Relaxed structures: Fm-3m Al(111) on R-3c NdAlO3(10-11)

13 cells of Al(111) on 4 of NdAlO3(10-11), with [3-41] along [1-10-1]; the film is strained by +4.9% and +3.8% in the plane and −3.2% along its normal. The learned potential PET-MAD placed the film on the substrate, for up to three pairs of terminations. DFT then relaxed up to 6 Å on each side of the interface, with the rest of the substrate held and the rest of the film rigid, and the same atoms of each slab alone.

The interface (Al114Nd36O108), relaxed in r2SCAN+rVV10:
258
Lattice="-10.5525 0 0 -5.1956 -9.1848 0 0 0 48" pbc="T T F"
O -12.657 -7.24 7.291
O -4.783 -2.648 7.291
Nd -10.733 -6.11 7.533
Nd -2.859 -1.517 7.533
O -9.258 -8.554 7.741
O -11.937 -3.962 7.741
O -8.355 -5.974 7.882
O -11.033 -1.382 7.882
Al -13.155 -7.719 8.839
Al -8.109 -7.563 8.758
Al -5.281 -3.126 8.839
Al -10.788 -2.97 8.758
O -10.449 -4.767 9.599
O -5.257 -4.705 9.569
O -2.575 -0.174 9.599
O -7.935 -0.112 9.569
O -6.602 -7.096 9.715
Nd -7.983 -4.671 9.726
O -9.28 -2.504 9.715
Nd -0.109 -0.079 9.726
O -14.454 -7.001 9.795
O -11.785 -7.005 9.759
Nd -2.65 -4.645 9.771
O -6.58 -2.408 9.795
O -3.911 -2.413 9.759
Nd -5.328 -0.053 9.771
O -9.229 -7.117 10.091
O -11.908 -2.525 10.091
Al -5.319 -6.181 10.723
Al -7.997 -1.589 10.723
Al -10.568 -6.163 10.905
Al -2.694 -1.571 10.905
O -6.693 -5.361 11.774
O -11.985 -5.304 11.779
O -9.371 -0.769 11.774
O -4.111 -0.712 11.779
O -4.064 -5.293 11.917
O -6.743 -0.701 11.917
Nd -13.228 -7.73 11.972
Nd -7.879 -7.713 11.967
O -9.346 -5.276 11.996
Nd -10.558 -3.12 11.967
Nd -5.354 -3.138 11.972
O -1.472 -0.684 11.996
O -10.658 -7.601 12.149
O -5.276 -7.622 12.069
O -7.954 -3.029 12.069
O -2.784 -3.008 12.149
Al -7.935 -4.66 13.032
Al -2.675 -4.648 13.039
Al -5.354 -0.056 13.039
Al -0.061 -0.068 13.032
O -13.211 -6.311 13.944
O -7.934 -6.311 13.944
O -10.613 -1.719 13.944
O -5.337 -1.719 13.944
O -14.383 -8.679 14.149
O -9.107 -8.679 14.149
Nd -10.573 -6.166 14.149
Nd -5.296 -6.166 14.149
O -11.786 -4.087 14.149
O -6.509 -4.087 14.149
Nd -7.975 -1.574 14.149
Nd -2.699 -1.574 14.149
O -11.745 -8.534 14.353
O -6.469 -8.534 14.353
O -9.147 -3.942 14.353
O -3.871 -3.942 14.353
Al -13.191 -7.693 15.233
Al -7.914 -7.693 15.233
Al -10.593 -3.101 15.233
Al -5.317 -3.101 15.233
O -9.36 -6.852 16.112
O -4.083 -6.852 16.112
O -6.762 -2.26 16.112
O -1.486 -2.26 16.112
O -11.998 -6.707 16.317
O -6.722 -6.707 16.317
Nd -7.934 -4.628 16.317
Nd -2.658 -4.628 16.317
O -9.4 -2.115 16.317
O -4.124 -2.115 16.317
Nd -5.337 -0.035 16.317
Nd -0.061 -0.035 16.317
O -13.17 -9.075 16.521
O -7.894 -9.075 16.521
O -10.573 -4.483 16.521
O -5.296 -4.483 16.521
Al -10.552 -6.155 17.4
Al -5.276 -6.155 17.4
Al -7.955 -1.562 17.4
Al -2.678 -1.562 17.4
O -10.532 -7.826 18.28
O -5.256 -7.826 18.28
O -7.934 -3.234 18.28
O -2.658 -3.234 18.28
Nd -13.17 -7.681 18.484
Nd -7.894 -7.681 18.484
O -9.107 -5.602 18.484
O -3.831 -5.602 18.484
Nd -10.573 -3.089 18.484
Nd -5.296 -3.089 18.484
O -6.509 -1.009 18.484
O -1.233 -1.009 18.484
O -11.745 -5.457 18.689
O -6.469 -5.457 18.689
O -9.147 -0.864 18.689
O -3.871 -0.864 18.689
Al -7.914 -4.616 19.568
Al -2.638 -4.616 19.568
Al -5.317 -0.023 19.568
Al -0.04 -0.023 19.568
O -11.957 -8.367 20.447
O -6.681 -8.367 20.447
O -9.36 -3.775 20.447
O -4.083 -3.775 20.447
O -14.596 -8.223 20.652
O -9.319 -8.223 20.652
Nd -10.532 -6.143 20.652
Nd -5.256 -6.143 20.652
O -11.998 -3.63 20.652
O -6.722 -3.63 20.652
Nd -7.935 -1.55 20.652
Nd -2.658 -1.55 20.652
O -13.17 -5.998 20.856
O -7.894 -5.998 20.856
O -10.573 -1.405 20.856
O -5.296 -1.405 20.856
Al -13.134 -7.677 21.746
Al -7.875 -7.671 21.737
Al -10.548 -3.08 21.74
Al -5.263 -3.075 21.764
O -5.188 -4.77 22.569
O -10.537 -4.749 22.634
O -7.817 -0.169 22.615
O -2.648 -0.159 22.617
Nd -10.461 -9.163 22.83
Nd -5.262 -9.17 22.79
O -11.703 -7.074 22.826
O -6.427 -7.076 22.756
Nd -7.889 -4.622 22.796
Nd -2.6 -4.59 22.776
O -9.091 -2.531 22.83
O -3.819 -2.512 22.85
O -9.059 -6.986 23.041
O -11.751 -2.407 23.032
O -14.33 -7.025 23.057
O -6.453 -2.422 23.103
Al -5.241 -6.135 23.843
Al -7.892 -1.544 23.923
Al -10.477 -6.139 23.994
Al -2.612 -1.549 23.997
O -9.298 -0.608 24.645
O -6.605 -5.222 24.71
O -4.055 -0.67 24.808
O -11.92 -5.294 24.871
O -9.228 -5.102 24.923
Nd -10.476 -3.071 24.934
O -1.377 -0.543 24.916
Nd -13.043 -7.699 24.987
Nd -7.899 -7.697 25.032
O -4.031 -5.19 24.963
O -10.542 -7.603 25.146
O -5.388 -7.553 25.123
Nd -5.239 -2.947 25.105
O -6.71 -0.59 25.095
O -2.627 -2.957 25.257
O -7.98 -2.901 25.309
Al -2.619 -4.573 25.865
Al -10.472 -0.082 25.906
Al -7.775 -4.637 25.964
Al -10.387 -9.17 26.088
O -10.299 -1.68 26.777
O -7.711 -6.21 26.878
O -14.384 -8.426 26.964
Nd -5.215 -6.147 26.952
O -5.318 -1.544 27.045
O -6.362 -3.99 27.067
Nd -7.782 -1.523 27.326
O -3.013 -5.277 27.378
Al -10.678 -1.758 28.53
Al -9.519 -8.318 28.61
Al -7.97 -6.209 28.679
Al -14.666 -8.507 28.828
Al -4.739 -1.782 28.771
Al -6.374 -3.95 28.99
Al -6.89 -8.812 29.122
Al -13.264 -5.55 29.13
Al -12.065 -8.112 29.241
Al -10.582 -5.838 29.271
Al -9.011 -3.687 29.322
Al -2.361 -2.693 29.335
Al -5.473 -6.459 29.807
Al -5.447 -0.489 31.278
Al -8.613 -7.593 31.393
Al -4.681 -3.381 31.389
Al -7.473 -2.593 31.428
Al -10.35 -2.048 31.426
Al -13.48 -9.08 31.476
Al -12.391 -4.159 31.507
Al -2.655 -1.196 31.517
Al -5.715 -8.457 31.566
Al -11.502 -6.954 31.6
Al -6.858 -5.335 31.618
Al -9.598 -4.852 31.608
Al -3.704 -6.22 31.659
Al -11.923 -8.594 33.759
Al -14.771 -7.887 33.759
Al -7.065 -7.181 33.759
Al -9.913 -6.474 33.759
Al -12.76 -5.768 33.759
Al -5.055 -5.061 33.759
Al -7.902 -4.354 33.759
Al -10.749 -3.648 33.759
Al -3.044 -2.942 33.759
Al -5.891 -2.235 33.759
Al -8.738 -1.528 33.759
Al -1.033 -0.822 33.759
Al -3.88 -0.115 33.759
Al -7.457 -8.829 35.983
Al -10.304 -8.123 35.983
Al -13.151 -7.416 35.983
Al -5.446 -6.71 35.983
Al -8.293 -6.003 35.983
Al -11.141 -5.296 35.983
Al -3.435 -4.59 35.983
Al -6.282 -3.884 35.983
Al -9.13 -3.177 35.983
Al -1.425 -2.47 35.983
Al -4.272 -1.764 35.983
Al -7.119 -1.057 35.983
Al -9.966 -0.351 35.983
Al -13.539 -9.065 38.199
Al -5.833 -8.358 38.199
Al -8.681 -7.652 38.199
Al -11.528 -6.945 38.199
Al -3.823 -6.239 38.199
Al -6.67 -5.532 38.199
Al -9.517 -4.825 38.199
Al -12.365 -4.119 38.199
Al -4.659 -3.413 38.199
Al -7.507 -2.706 38.199
Al -10.354 -1.999 38.199
Al -2.649 -1.293 38.199
Al -5.496 -0.586 38.199
Al -11.913 -8.601 40.456
Al -14.76 -7.894 40.456
Al -7.055 -7.188 40.456
Al -9.902 -6.481 40.456
Al -12.75 -5.775 40.456
Al -5.044 -5.068 40.456
Al -7.892 -4.362 40.456
Al -10.739 -3.655 40.456
Al -3.034 -2.949 40.456
Al -5.881 -2.242 40.456
Al -8.728 -1.535 40.456
Al -1.023 -0.829 40.456
Al -3.87 -0.122 40.456

The strained slab of Fm-3m Al(111) alone (Al78), relaxed in r2SCAN+rVV10:
78
Lattice="-10.5525 0 0 -5.1956 -9.1848 0 0 0 25.6" pbc="T T F"
Al -7.164 -8.751 7.163
Al -10.012 -8.045 7.163
Al -12.859 -7.338 7.163
Al -5.154 -6.632 7.163
Al -8.001 -5.925 7.163
Al -10.848 -5.219 7.163
Al -3.143 -4.512 7.163
Al -5.99 -3.806 7.163
Al -8.837 -3.099 7.163
Al -11.685 -2.393 7.163
Al -3.979 -1.686 7.163
Al -6.827 -0.98 7.163
Al -9.674 -0.273 7.163
Al -13.239 -8.995 9.459
Al -5.534 -8.288 9.459
Al -8.381 -7.582 9.459
Al -11.228 -6.875 9.459
Al -3.523 -6.169 9.459
Al -6.37 -5.462 9.459
Al -9.217 -4.756 9.459
Al -12.065 -4.049 9.459
Al -4.359 -3.343 9.459
Al -7.207 -2.636 9.459
Al -10.054 -1.93 9.459
Al -2.349 -1.223 9.459
Al -5.196 -0.517 9.459
Al -11.627 -8.535 11.687
Al -14.474 -7.828 11.687
Al -6.769 -7.122 11.687
Al -9.616 -6.415 11.687
Al -12.463 -5.708 11.687
Al -4.758 -5.002 11.687
Al -7.605 -4.295 11.687
Al -10.453 -3.589 11.687
Al -2.747 -2.882 11.687
Al -5.595 -2.176 11.687
Al -8.442 -1.469 11.687
Al -0.737 -0.763 11.687
Al -3.584 -0.056 11.687
Al -7.16 -8.77 13.911
Al -10.007 -8.063 13.911
Al -12.855 -7.357 13.911
Al -5.149 -6.651 13.911
Al -7.997 -5.944 13.911
Al -10.844 -5.237 13.911
Al -3.139 -4.531 13.911
Al -5.986 -3.824 13.911
Al -8.833 -3.118 13.911
Al -11.68 -2.411 13.911
Al -3.975 -1.705 13.911
Al -6.822 -0.998 13.911
Al -9.67 -0.292 13.911
Al -13.242 -9.005 16.127
Al -5.537 -8.299 16.127
Al -8.384 -7.593 16.127
Al -11.231 -6.886 16.127
Al -3.526 -6.179 16.127
Al -6.373 -5.473 16.127
Al -9.221 -4.766 16.127
Al -12.068 -4.06 16.127
Al -4.363 -3.353 16.127
Al -7.21 -2.647 16.127
Al -10.057 -1.94 16.127
Al -2.352 -1.234 16.127
Al -5.199 -0.527 16.127
Al -11.616 -8.542 18.384
Al -14.464 -7.835 18.384
Al -6.759 -7.128 18.384
Al -9.606 -6.422 18.384
Al -12.453 -5.715 18.384
Al -4.748 -5.009 18.384
Al -7.595 -4.302 18.384
Al -10.442 -3.596 18.384
Al -2.737 -2.889 18.384
Al -5.584 -2.183 18.384
Al -8.432 -1.476 18.384
Al -0.726 -0.77 18.384
Al -3.574 -0.063 18.384
